Relaxed surfaces of YTiTaO6 (P21/c)

Miller indices refer to the conventional cell with roughly a = 5.2 Å, b = 14.6 Å, c = 5.6 Å, beta = 90.4°. A slab's termination, or an adsorbate's site, needn't be the most stable one. Unless it was free, the lattice is the bulk crystal's, which may come from another functional.

A (001) slab (48 O, 8 Ta, 8 Ti and 8 Y atoms), relaxed in r2SCAN:
72
Lattice="5.1858 0 0 0 14.629 0 0 0 25.7799" pbc="T T F"
O 0.254 8.775 7.622
O 2.445 5.871 7.745
O 2.858 1.428 7.813
O 4.913 13.188 7.832
O 2.949 10.841 7.948
O 4.847 3.744 8.035
Ti 1.21 4.908 8.536
Ta 1.475 9.761 8.549
Y 1.298 0.015 8.685
Y 3.926 7.254 8.809
Ti 4.088 12.124 8.911
Ta 3.703 2.569 8.976
O 2.123 3.629 9.485
O 0.504 11.059 9.479
O 0.414 6.112 9.595
O 2.25 8.468 9.599
O 2.658 13.207 9.611
O 5.095 1.37 9.687
O 0.104 13.293 10.44
O 2.484 1.343 10.457
O 3.048 6.058 10.646
O 4.803 8.619 10.573
O 4.556 3.521 10.849
O 3.174 11.03 10.794
Ta 1.564 12.191 11.097
Ti 1.074 2.39 11.154
Y 1.278 7.298 11.421
Y 3.921 0.034 11.592
Ti 4.175 9.744 11.797
Ta 3.587 4.801 11.894
O 1.945 3.72 12.189
O 0.674 10.87 12.167
O 2.156 13.405 12.341
O 0.462 1.252 12.36
O 2.744 8.699 12.498
O 5.041 5.939 12.58
O 0.144 8.69 13.2
O 2.442 5.93 13.282
O 3.03 1.224 13.439
O 4.724 13.377 13.42
O 4.511 3.759 13.613
O 3.241 10.909 13.591
Ta 1.599 9.828 13.886
Ti 1.01 4.885 13.983
Y 1.265 14.595 14.188
Y 3.908 7.331 14.359
Ti 4.112 12.239 14.626
Ta 3.621 2.438 14.683
O 0.63 11.108 14.931
O 2.012 3.599 14.986
O 2.138 8.571 15.134
O 0.383 6.01 15.207
O 5.082 1.336 15.34
O 2.702 13.286 15.323
O 0.091 13.259 16.093
O 2.528 1.422 16.169
O 2.935 6.161 16.181
O 4.772 8.517 16.185
O 4.682 3.57 16.301
O 3.063 11 16.295
Ta 1.482 12.06 16.804
Ti 1.097 2.505 16.869
Y 1.26 7.375 16.971
Y 3.888 14.614 17.095
Ta 3.711 4.868 17.231
Ti 3.975 9.721 17.244
O 0.339 10.885 17.745
O 2.237 3.788 17.832
O 0.272 1.441 17.948
O 2.741 8.758 18.035
O 2.328 13.201 17.967
O 4.932 5.854 18.158

A (011) slab (48 O, 8 Ta, 8 Ti and 8 Y atoms), relaxed in r2SCAN:
72
Lattice="5.1858 0 0 -0.0387 15.6545 0 0 0 25.6847" pbc="T T F"
O 2.693 15.163 7.626
O 5.039 7.397 7.66
O 1.939 2.117 8.499
O 2.801 4.854 8.516
O 0.715 9.895 8.519
Ta 3.329 0.894 8.649
Ti 4.489 8.714 8.647
O 4.928 12.644 8.603
Y 1.283 6.381 8.967
Y 1.268 14.118 8.997
O 5.098 0.176 9.245
O 2.774 7.995 9.336
O 4.438 2.578 9.537
O 3.384 10.442 9.608
Ta 3.418 4.176 10.072
Ti 4.334 12.045 10.102
O 2.454 0.3 10.203
Ti 0.9 1.73 10.211
O 0.199 8.126 10.19
Ta 1.726 9.578 10.152
O 4.976 5.356 10.286
O 2.802 13.214 10.364
O 1.815 3.254 10.85
O 0.818 11.15 10.886
O 2.38 5.689 11.034
O 0.215 13.542 11.059
Y 3.822 7.351 11.726
O 0.409 1.001 11.804
Y 3.922 15.122 11.765
O 2.152 8.827 11.87
Ti 0.887 4.907 12.033
O 4.369 3.81 12.126
Ta 1.696 12.649 12.091
O 3.372 11.632 12.234
O 0.409 6.431 12.765
O 2.128 14.301 12.825
O 3.019 1.353 12.86
O 4.738 9.223 12.92
O 1.775 4.022 13.451
Ta 3.451 3.006 13.594
O 0.779 11.845 13.559
Ti 4.26 10.747 13.652
O 2.995 6.828 13.814
Y 1.225 0.532 13.92
O 4.738 14.653 13.881
Y 1.325 8.303 13.959
O 4.932 2.113 14.626
O 2.767 9.966 14.65
O 4.329 4.505 14.798
O 3.332 12.4 14.835
O 2.346 2.441 15.321
O 0.172 10.298 15.399
Ta 3.421 6.077 15.533
O 4.949 7.528 15.494
Ti 4.247 13.924 15.473
O 2.693 15.355 15.481
Ti 0.813 3.61 15.582
Ta 1.73 11.479 15.613
O 1.763 5.213 16.077
O 0.709 13.076 16.148
O 2.373 7.66 16.349
O 0.049 15.479 16.44
Y 3.879 1.537 16.687
Y 3.864 9.274 16.717
Ti 0.658 6.941 17.038
Ta 1.819 14.761 17.036
O 0.22 3.011 17.082
O 4.433 5.76 17.166
O 2.347 10.801 17.169
O 3.209 13.538 17.186
O 0.109 8.257 18.025
O 2.454 0.491 18.059

A (131) slab (96 O, 16 Ta, 16 Ti and 16 Y atoms), relaxed in r2SCAN:
144
Lattice="7.6388 0 0 3.0016 18.5155 0 0 0 27.6704" pbc="T T F"
O 2.846 15.661 7.529
O 7.394 0.104 8.066
O 1.504 2.442 8.267
O 2.816 5.951 8.503
O 7.603 17.653 8.503
O 7.711 5.533 8.576
O 3.87 8.446 8.604
O 7.846 14.739 8.649
O 3.068 11.423 8.683
O 5.424 2.073 8.871
O 5.21 14.826 8.883
Ti 6.723 16.032 9.048
O 4.879 17.339 9.032
Ti 1.419 0.78 9.063
Ta 3.502 15.927 9.1
Ta 5.949 0.227 9.2
Y 7.219 3.438 9.234
Y 3.431 3.25 9.326
O 5.128 4.957 9.275
O 8.766 8.25 9.325
Ta 2.632 9.695 9.334
Ta 4.368 6.655 9.419
Y 8.846 12.947 9.422
Ti 1.276 6.239 9.534
Y 4.86 12.766 9.574
O 8.465 10.651 9.773
O 2.971 14.056 9.925
Ti 7.072 9.338 9.973
O 5.775 10.568 9.952
O 2.904 1.278 10.093
O 7.711 1.29 10.222
O 5.989 7.654 10.199
O 9.72 16.902 10.168
O 1.647 4.373 10.389
O 6.919 13.21 10.659
O 3.3 6.75 10.93
O 6.812 16.23 10.911
O 3.194 9.86 11.063
O 5.467 0.266 11.21
O 4.208 3.33 11.539
O 6.952 3.603 11.485
O 8.049 6.284 11.463
O 4.104 15.49 11.639
O 4.369 12.586 11.666
O 9.285 12.576 11.748
O 7.234 9.19 11.796
Ti 8.756 16.943 11.902
Ti 3.132 13.891 12.022
O 4.85 18.244 12.123
Y 3.623 1.171 12.224
O 8.875 14.977 12.169
Ta 1.095 4.297 12.266
Ta 6.619 7.236 12.251
Y 5.123 10.506 12.293
Y 7.546 1.072 12.418
Ta 7.542 13.56 12.379
Ta 5.504 16.541 12.373
O 1.671 2.585 12.537
O 5.338 5.825 12.48
Y 9.12 10.443 12.475
Ti 5.457 3.885 12.634
Ti 3.423 7.074 12.821
O 4.909 8.287 12.881
O 7 11.68 12.902
O 9.979 17.509 13.046
O 2.151 8.267 13.06
O 7.235 17.346 13.115
O 2.424 5.336 13.237
O 6.169 14.576 13.22
O 5.695 2.054 13.378
O 3.386 10.982 13.694
O 7.421 4.507 13.779
O 3.22 14.008 13.892
O 7.254 7.534 13.977
O 4.945 16.462 14.292
O 8.216 13.18 14.433
O 4.471 3.94 14.45
O 0.661 1.007 14.624
O 3.406 1.17 14.555
O 8.489 10.248 14.61
O 3.641 6.835 14.768
O 5.731 10.229 14.79
Ti 7.218 11.441 14.85
Ti 5.183 14.63 15.037
O 8.97 15.931 15.134
Y 1.52 8.072 15.196
O 5.303 12.69 15.19
Ta 5.136 1.974 15.298
Ta 3.098 4.955 15.292
Y 3.094 17.443 15.252
Y 5.518 8.009 15.378
Ta 4.022 11.28 15.42
Ta 9.545 14.218 15.404
Y 7.018 17.345 15.446
O 5.791 0.271 15.548
O 1.765 3.538 15.501
Ti 7.508 4.624 15.648
Ti 1.885 1.572 15.768
O 1.355 5.94 15.922
O 3.407 9.325 15.874
O 6.536 3.026 16.031
O 6.272 5.93 16.005
O 6.432 15.185 16.131
O 2.591 12.231 16.207
O 3.688 14.912 16.186
O 5.173 18.249 16.46
O 7.447 8.655 16.608
O 7.341 11.766 16.741
O 3.828 2.285 16.76
O 3.722 5.306 17.011
O 8.994 14.142 17.281
O 2.93 17.225 17.448
O 0.92 1.613 17.503
O 4.651 10.862 17.472
O 7.737 17.238 17.577
O 7.669 4.459 17.745
O 4.865 7.948 17.718
Ti 3.569 9.178 17.697
O 2.176 7.865 17.897
Y 5.78 5.75 18.096
Ti 9.364 12.277 18.136
Y 1.794 5.569 18.248
Ta 8.008 8.82 18.336
O 1.874 10.266 18.345
Ta 6.273 11.861 18.251
Y 7.209 15.266 18.344
O 5.512 13.559 18.395
Y 3.422 15.078 18.436
Ta 4.691 18.289 18.471
O 5.761 1.176 18.639
Ti 3.918 2.484 18.622
Ta 7.139 2.588 18.57
Ti 9.221 17.735 18.607
O 5.431 3.689 18.787
O 5.217 16.442 18.799
O 2.794 3.777 19.022
O 7.572 7.093 18.987
O 6.77 10.07 19.066
O 2.93 12.983 19.095
O 3.038 0.863 19.168
O 7.825 12.564 19.168
O 9.136 16.073 19.403
O 3.247 18.411 19.605
O 7.794 2.855 20.142

A (031) slab (72 O, 12 Ta, 12 Ti and 12 Y atoms), relaxed in r2SCAN:
108
Lattice="5.1858 0 0 -0.116 22.2151 0 0 0 25.6852" pbc="T T F"
O 1.703 15.51 6.84
O 1.25 12.505 7.178
O 1.312 1.956 7.344
O 0.796 5.188 7.346
O 1.664 9.152 7.415
O 4.969 21.113 7.852
Ta 1.716 14.208 7.984
Ti 0.835 3.567 8.08
Ta 1.105 10.797 8.059
Ti 1.062 0.279 8.184
Y 1.065 7.16 8.166
O 4.539 10.452 8.337
Y 1.037 19.386 8.275
O 2.28 21.29 8.381
O 4.784 17.701 8.515
O 4.322 3.168 8.646
O 3.464 13.97 8.598
O 3.045 6.551 8.712
O 0.776 14.744 9.597
O 1.775 3.793 9.68
O 1.874 11.116 9.719
O 0.414 0.586 9.815
O 2.598 18.866 9.803
O 5.063 7.812 10.009
Y 3.797 21.361 10.011
Ti 4.16 17.751 10.113
O 2.981 1.236 10.342
Ta 3.485 3.013 10.316
Ti 4.197 13.952 10.324
O 0.047 19.54 10.306
Y 3.82 10.116 10.384
Ta 3.48 6.663 10.492
O 4.669 12.26 10.491
O 3.264 16.068 10.499
O 4.391 4.988 10.739
O 2.454 8.403 10.682
O 0.677 17.224 11.169
O 1.792 6.081 11.347
O 2.684 13.766 11.497
Ta 1.61 15.568 11.452
O 2.06 20.993 11.522
O 4.954 2.747 11.633
Ta 1.575 19.228 11.588
Ti 0.894 4.44 11.77
Ti 0.928 8.176 11.782
O 0.359 9.843 11.793
Y 1.265 0.993 11.869
Y 1.19 12.051 11.941
O 0.097 14.369 11.978
O 2.372 3.275 12.073
O 3.231 18.394 12.223
O 4.632 21.758 12.254
O 4.384 7.264 12.408
O 2.92 10.69 12.456
O 2.111 15.719 13.23
O 0.647 19.145 13.278
O 0.399 4.651 13.431
O 1.8 8.015 13.462
O 2.775 0.919 13.612
O 4.934 12.04 13.707
Y 3.841 14.358 13.744
Y 3.882 3.201 13.816
O 4.672 16.566 13.892
Ti 4.103 18.233 13.903
Ti 4.138 21.969 13.915
O 0.193 1.447 14.052
Ta 3.456 7.181 14.097
O 2.971 5.416 14.163
Ta 3.422 10.841 14.233
O 2.347 12.643 14.189
O 3.239 20.328 14.339
O 4.354 9.185 14.516
O 0.64 21.421 14.946
O 2.577 18.006 15.003
O 1.767 10.341 15.186
O 0.363 14.149 15.194
Ta 1.551 19.746 15.193
O 2.166 2.958 15.343
Y 1.211 16.293 15.301
Ta 1.662 1.181 15.37
O 4.984 6.869 15.379
Ti 0.834 12.457 15.361
Ti 0.872 8.658 15.572
Y 1.234 5.048 15.674
O -0.032 18.597 15.677
O 4.733 3.608 15.87
O 2.433 7.543 15.882
O 3.373 0.401 16.005
O 3.157 15.293 15.966
O 4.255 11.665 16.088
O 0.826 1.026 17.039
O 1.986 19.858 16.973
O 1.567 12.439 17.087
O 0.247 8.708 17.171
O 2.751 5.119 17.304
O 0.492 15.957 17.348
Y 3.995 7.023 17.41
Ti 4.085 3.915 17.501
Y 3.967 19.249 17.519
Ti 4.312 0.627 17.605
Ta 3.926 15.612 17.626
Ta 3.315 12.201 17.701
O 0.062 5.296 17.833
O 3.835 2.238 18.342
O 3.367 17.257 18.27
O 4.236 21.221 18.339
O 3.781 13.904 18.508
O 3.328 10.899 18.845

A (11-1) slab (72 O, 12 Ta, 12 Ti and 12 Y atoms), relaxed in r2SCAN:
108
Lattice="7.5861 0 0 -3.5186 15.1169 0 0 0 28.2308" pbc="T T F"
O 4.475 5.868 7.279
O 1.695 4.029 7.777
Ti 2.835 5.318 8.11
O -0.45 6.641 8.311
Ta 5.872 5.345 8.491
O -0.749 3.762 8.665
O 2.373 1.644 8.897
O 5.107 1.508 8.966
O 4.062 4.285 9.095
Ti 0.847 2.79 9.153
O 2.302 6.61 9.251
O 0.167 13.714 9.744
Ta 3.865 2.48 9.798
O 0.061 1.355 9.922
Y 0.134 7.412 10.311
O 5.674 5.894 10.355
O -1.766 8.651 10.429
Y 5.801 0.059 10.475
O 2.025 11.627 10.469
O 3.956 13.719 10.504
Y -1.733 15.015 10.518
O 1.843 3.554 10.568
Y 3.831 7.481 10.666
O 3.644 1.146 11.233
O 1.889 8.602 11.184
Ta 0.37 12.535 11.165
O 4.754 11.009 11.294
O 4.957 3.301 11.389
Ti 3.409 12.245 11.456
Ti 6.141 4.641 11.839
O 0.312 5.749 11.804
O -0.057 10.681 11.89
O 3.074 5.829 11.996
O -1.139 13.407 11.971
Ta -1.853 9.596 12.136
O 1.678 13.501 12.084
Ta 1.813 4.477 12.294
O 1.037 0.748 12.593
O 5.933 0.877 12.569
O -0.036 3.442 12.562
O 4.396 8.328 12.624
O -0.336 8.356 12.696
Ti 1.34 9.413 12.677
Ti 4.222 1.864 13.018
O 2.613 10.732 13.139
O 2.858 3.166 13.248
O 5.564 5.57 13.18
O 3.894 12.932 13.337
Ta -0.184 1.746 13.589
O 3.574 0.468 13.864
O 1.901 8.029 14.033
O -2.025 10.561 13.952
Y -1.835 14.131 13.972
Y -0.188 6.596 14.137
Y 3.706 6.601 14.094
O 1.617 5.168 14.198
O 5.543 2.636 14.279
Y 1.835 14.182 14.259
O -0.055 12.729 14.367
Ta 3.703 11.45 14.642
O 7.211 0.265 14.894
O 0.66 10.031 14.983
O 0.906 2.465 15.091
O 5.54 7.626 15.051
Ti -0.703 11.333 15.212
O 3.854 4.841 15.535
Ti 2.179 3.783 15.554
O -0.878 4.869 15.607
O 2.482 12.449 15.638
O 3.554 9.755 15.669
O -2.414 12.32 15.662
Ta 1.706 8.72 15.937
Ta 5.371 3.601 16.095
O -1.678 14.813 16.147
O 0.444 7.368 16.235
O 3.576 2.516 16.341
O 1.139 14.907 16.26
O 3.207 7.447 16.427
Ti 4.963 8.556 16.391
Ti 0.109 0.952 16.775
O -1.439 9.896 16.842
O 6.35 2.188 16.937
O 1.629 4.595 17.046
O -0.126 12.051 16.997
Ta 3.149 0.662 17.065
Y -0.312 5.716 17.565
O 1.675 9.643 17.663
Y 1.733 13.299 17.713
O 3.63 14.595 17.726
O 1.494 1.57 17.762
O 5.285 4.546 17.802
Y -2.283 13.137 17.756
Y 3.385 5.785 17.92
O 5.431 7.303 17.876
O 3.458 11.842 18.309
Ta -0.346 10.717 18.433
O -0.167 14.6 18.487
O 1.216 6.586 18.98
O -0.543 8.912 19.136
Ti 2.672 10.406 19.078
O 1.146 11.553 19.334
O -1.589 11.689 19.264
O 4.268 9.434 19.566
Ta 5.233 7.852 19.739
O 3.969 6.555 19.92
Ti 0.684 7.879 20.121
O 1.824 9.168 20.454
O -0.956 7.329 20.952

A (110) slab (72 O, 12 Ta, 12 Ti and 12 Y atoms), relaxed in r2SCAN:
108
Lattice="5.5729 0 0 0.036 15.5209 0 0 0 31.0605" pbc="T T F"
O 2.177 6.421 7.701
O 4.528 3.74 7.858
O 0.253 9.01 7.995
O 4.982 6.517 8.1
Ta 3.626 5.278 8.342
Ta 0.984 7.494 8.771
O 2.82 11.503 8.837
O 2.305 3.828 9.025
Y 4.222 9.735 9.271
Y 4.138 2.33 9.529
O 2.409 8.504 9.691
O 2.702 0.517 9.949
O 3.692 5.52 10.261
O 0.892 6.013 10.349
Ti 2.033 11.794 10.328
O 5.225 0.489 10.442
O 5.323 8.161 10.434
Ti 1.674 4.362 10.628
O 0.352 3.14 10.703
O 0.467 10.831 10.721
Ti 3.887 14.927 10.785
O 4.753 13.139 11.046
O 2.152 13.463 11.142
O 3.253 10.71 11.32
O 3.039 2.922 11.384
Ti 4.673 6.644 11.416
Y 1.303 1.363 11.732
Y 1.549 8.882 11.78
O 3.362 7.559 12.226
Ta 4.742 11.685 12.238
O 3.248 15.298 12.498
O 2.065 4.769 12.681
O 4.859 5.069 12.765
O 0.367 7.29 12.898
O 0.562 15.12 13.011
O 5.065 2.207 13.13
Ta 3.767 3.526 13.135
Ta 1.881 13.851 13.09
O 5.274 10.01 13.239
O 0.826 12.237 13.335
O 3.61 12.51 13.535
O 2.402 2.097 13.791
O 2.323 9.677 13.801
Ta 1.001 5.724 13.928
Y 4.111 8.21 14.246
Y 4.309 0.485 14.37
Ti 1.062 10.537 14.665
O 2.31 6.726 14.757
O 2.5 14.327 14.862
O 3.595 3.92 15.09
O 0.785 4.183 15.179
O 5.207 6.425 15.351
O 5.127 14.167 15.435
Ti 1.743 2.597 15.488
O 0.481 1.354 15.625
Ti 3.866 12.924 15.572
O 0.402 9.096 15.709
O 4.824 11.338 15.881
O 2.014 11.601 15.971
O 3.109 1.194 16.198
O 3.299 8.795 16.303
Ti 4.547 4.984 16.396
Y 1.3 15.036 16.69
Y 1.498 7.311 16.815
Ta 4.608 9.796 17.132
O 3.286 5.844 17.259
O 3.207 13.424 17.27
O 1.999 3.011 17.525
O 4.783 3.284 17.726
O 0.335 5.511 17.821
Ta 1.842 11.995 17.926
O 0.544 13.314 17.93
O 5.047 0.401 18.049
Ta 3.728 1.669 17.971
O 5.242 8.23 18.163
O 0.75 10.452 18.295
O 3.544 10.752 18.379
O 2.36 0.223 18.562
Ta 0.867 3.835 18.822
O 2.247 7.962 18.834
Y 4.06 6.639 19.281
Y 4.306 14.158 19.329
Ti 0.936 8.877 19.644
O 2.356 4.811 19.741
O 2.57 12.599 19.677
O 3.457 2.058 19.919
O 0.856 2.382 20.014
Ti 1.722 0.594 20.275
O 5.142 4.69 20.339
Ti 3.935 11.159 20.432
O 5.257 12.381 20.358
O 0.286 7.36 20.627
O 0.384 15.032 20.619
Ti 3.576 3.727 20.733
O 4.717 9.508 20.712
O 1.917 10.001 20.799
O 2.907 15.004 21.111
O 3.2 7.017 21.369
Y 1.471 13.191 21.531
Y 1.387 5.786 21.789
O 3.304 11.693 22.035
O 2.789 4.018 22.223
Ta 4.625 8.027 22.289
Ta 1.983 10.243 22.719
O 0.627 9.004 22.96
O 5.356 6.511 23.065
O 1.08 11.781 23.203
O 3.432 9.1 23.36

A (10-1) slab (72 O, 12 Ta, 12 Ti and 12 Y atoms), relaxed in r2SCAN:
108
Lattice="7.5861 0 0 0 14.629 0 0 0 28.8296" pbc="T T F"
O 2.406 2.246 7.04
O 5.049 1.207 7.809
Ti 0.777 2.604 7.98
O 7.235 3.947 7.95
Ta 3.808 2.427 8.35
O 0.208 1.084 8.774
O 4.814 3.875 8.969
O 2.015 3.338 9.187
O 3.64 13.173 9.421
Y 5.739 0.073 9.577
Ti 6.399 4.813 9.591
O 0.363 5.976 9.606
O 3.102 6.063 9.73
Y 1.734 14.467 9.946
O 3.6 1.405 9.994
O 7.417 13.324 10.115
Ta 1.846 4.933 10.294
O 5.622 6.067 10.629
O 5.523 11.308 10.597
O 7.419 3.786 10.802
Ta 3.893 12.34 11.091
O 1.842 8.486 11.168
O 5.879 1.449 11.317
Ti 6.909 12.135 11.434
Y 3.704 7.194 11.538
O 0.679 10.928 11.527
O 1.029 1.205 11.626
O 2.933 3.769 11.649
Y 7.362 7.223 11.576
Ti 4.121 2.359 11.732
O 2.353 13.336 11.694
O 5.178 13.53 11.714
O 1.6 5.868 12.007
O 5.448 8.56 12.014
Ta 7.358 2.44 12.224
O 3.476 10.744 12.229
Ta 1.675 9.691 12.614
O 5.505 3.385 12.753
O 3.567 1.191 12.875
O 7.389 13.269 13.081
O 0.354 8.553 13.345
Ti 4.877 9.673 13.276
O 3.885 5.925 13.382
O 6.579 5.979 13.384
O 6.146 11.09 13.383
O 0.82 3.489 13.493
O 3.197 8.646 13.507
Y 1.671 14.572 13.492
Ti 2.189 4.768 13.57
Y 5.329 14.591 13.72
O 7.13 1.355 13.924
Ta 5.336 4.772 14.139
O 3.463 13.283 14.136
O 1.477 11.095 14.216
O 3.526 3.781 14.613
O 1.54 5.969 14.694
Ta 7.253 12.087 14.691
O 5.459 8.669 14.905
Y 7.26 7.277 15.109
O 1.806 1.332 15.322
Y 3.332 7.257 15.338
O 4.184 10.803 15.336
Ti 2.814 12.082 15.26
O 6.443 3.775 15.447
O 1.118 13.24 15.448
O 6.01 13.294 15.445
O 4.65 1.239 15.485
Ti 0.126 2.359 15.554
O 5.2 5.955 15.748
O 1.437 8.505 15.955
O 7.085 10.699 16.077
Ta 3.328 2.377 16.215
O 1.527 3.429 16.6
Ta 5.232 9.754 16.606
O 7.142 1.245 16.815
O 3.403 13.183 16.822
O 2.65 6.022 17.136
O 7.412 6.216 17.116
Ti 0.882 9.673 17.098
O 3.975 8.519 17.204
O 2.07 11.084 17.181
O 4.325 3.613 17.303
Y 1.299 14.509 17.292
Y 5.228 14.537 17.253
Ti 5.68 4.821 17.396
O 6.71 8.763 17.512
O 3.161 1.172 17.662
Ta 1.11 5.026 17.739
O 5.171 11.1 18.027
O 7.067 3.994 18.233
O 6.968 13.382 18.2
Ta 3.157 12.247 18.536
O 5.172 6.01 18.715
O 1.404 8.719 18.836
Y 3.269 7.152 18.884
O 1.902 13.377 19.099
Ti 6.191 12.128 19.239
O 4.64 13.291 19.223
Y 6.85 7.387 19.253
O 1.364 5.859 19.409
O 2.988 10.652 19.642
O 0.19 11.19 19.861
O 4.795 8.399 20.055
Ta 1.195 9.741 20.48
Ti 4.226 9.918 20.85
O 5.354 11.261 20.879
O 7.54 8.522 21.02
O 2.597 9.56 21.79

A (13-1) slab (96 O, 16 Ta, 16 Ti and 16 Y atoms), relaxed in r2SCAN:
144
Lattice="7.5861 0 0 -2.9696 18.564 0 0 0 27.3132" pbc="T T F"
O 2.643 15.308 7.837
O 6 8.737 7.925
O 0.76 17.529 7.948
O -2.183 14.357 8.245
O 5.209 2.007 8.362
O 2.446 2.251 8.418
O 4.914 11.494 8.358
O 1.465 4.836 8.524
O 2.158 7.866 8.515
O 0.143 11.486 8.576
O 4.591 17.225 8.661
Ta -1.407 12.689 8.796
Ta 0.983 15.898 8.814
Y 4.307 9.272 8.94
O 0.518 13.912 8.871
Ti 4.071 15.484 8.926
Y 0.136 9.098 8.987
O 4.223 4.641 9.091
Y 5.902 0.089 9.178
O 0.157 1.466 9.203
Ti 2.51 6.24 9.199
Y -1.09 18.491 9.164
Ti 0.905 3.188 9.255
Ta 3.97 2.721 9.439
Ti 1.623 12.419 9.512
O 2.415 10.695 9.663
Ta 5.812 5.714 9.825
O -0.44 6.982 9.837
O 4.34 7.027 9.832
O 3.165 13.426 9.924
O -0.5 16.405 9.93
O 6.892 4.101 10.002
O 2.295 16.445 10.033
O 3.719 0.821 10.29
O 5.949 9.869 10.451
O 2.078 3.251 10.723
O -1.532 12.885 10.672
O 2.024 6.341 10.924
O 4.511 15.333 10.928
O 4.899 2.795 11.316
O 0.869 9.093 11.301
O 1.135 12.129 11.278
O 5.966 0.034 11.439
O -1.864 18.392 11.403
O 3.638 9.107 11.59
Ta 4.19 13.47 11.622
O 5.658 5.618 11.696
Ta 2.172 10.328 11.662
O 4.031 11.55 11.92
O 0.465 14.783 11.932
Y -1.264 16.254 12.025
Ti 4.18 0.735 12.149
Y 0.214 6.991 12.116
Ti 5.395 10.059 12.083
Ti 6.228 3.723 12.189
Y 3.75 6.926 12.196
Ti -0.224 13.203 12.259
Y 2.373 16.213 12.258
O 0.025 2.333 12.354
O 0.649 17.653 12.428
Ta 7.459 0.439 12.642
Ta 1.896 3.494 12.64
O 5.935 8.256 12.67
O 0.38 4.749 12.761
O 2.939 14.084 12.836
O 3.171 4.777 12.933
O -0.844 11.133 12.947
O -1.897 13.93 12.898
O 2.88 1.799 13.018
O 4.258 17.03 13.249
O 1.925 7.615 13.461
O 1.969 10.635 13.576
O 5.617 0.894 13.737
O 5.661 3.913 13.852
O 0.359 13.062 14.064
O 4.706 9.729 14.295
O 0.844 0.395 14.367
O 4.415 6.751 14.38
O -1.072 16.162 14.415
O 1.677 16.008 14.477
O 1.651 3.272 14.643
O -0.38 6.779 14.552
Ta 5.69 8.034 14.673
Ta 0.127 11.089 14.671
O 3.968 12.44 14.885
O -0.025 9.195 14.96
Y 3.836 4.602 15.117
Ti 1.359 7.805 15.125
Y 2.243 13.88 15.055
Ti 4.84 16.889 15.054
Ti 2.191 1.469 15.23
Y -0.214 4.537 15.198
Ti 3.406 10.793 15.165
Y -1.706 13.838 15.288
O 4.151 15.309 15.381
O 0.586 18.542 15.394
O 1.928 5.911 15.618
Ta 5.414 1.2 15.652
O 3.948 2.421 15.723
Ta 0.427 16.622 15.692
O 1.62 11.494 15.874
O -1.106 11.7 15.91
O 6.717 2.435 16.012
O 2.687 8.733 15.998
O 3.481 17.963 16.035
O 5.563 5.187 16.389
O 0.106 14.759 16.385
O 5.508 8.277 16.59
O -1.438 17.208 16.641
O 1.637 1.659 16.862
O 3.867 10.707 17.023
O 0.694 7.427 17.311
O 2.321 13.647 17.28
O 5.116 13.688 17.383
O 1.451 16.667 17.39
O 0.44 4.546 17.476
O 3.246 4.501 17.481
Ta 1.774 5.814 17.488
O 5.171 0.833 17.65
Ti 2.993 17.673 17.801
Ta 3.616 8.807 17.874
Ti 5.076 5.289 18.114
Ti -0.905 8.34 18.059
O -0.157 10.062 18.11
Y 1.684 11.439 18.135
Y 5.707 11.601 18.149
O 3.363 6.887 18.223
Y -0.136 2.43 18.326
Y 3.279 2.256 18.373
Ti 0.545 14.608 18.387
O 4.098 16.18 18.442
Ta 3.633 14.194 18.499
Ta -1.562 17.403 18.517
O 7.443 0.043 18.738
O 0.025 12.867 18.652
O 5.428 3.662 18.798
O 6.121 6.692 18.789
O 5.141 9.277 18.895
O 2.672 0.034 18.955
O 2.378 9.522 18.951
O -0.787 15.735 19.068
O 1.586 2.792 19.388
O 3.857 12.563 19.365
O 1.973 14.784 19.477
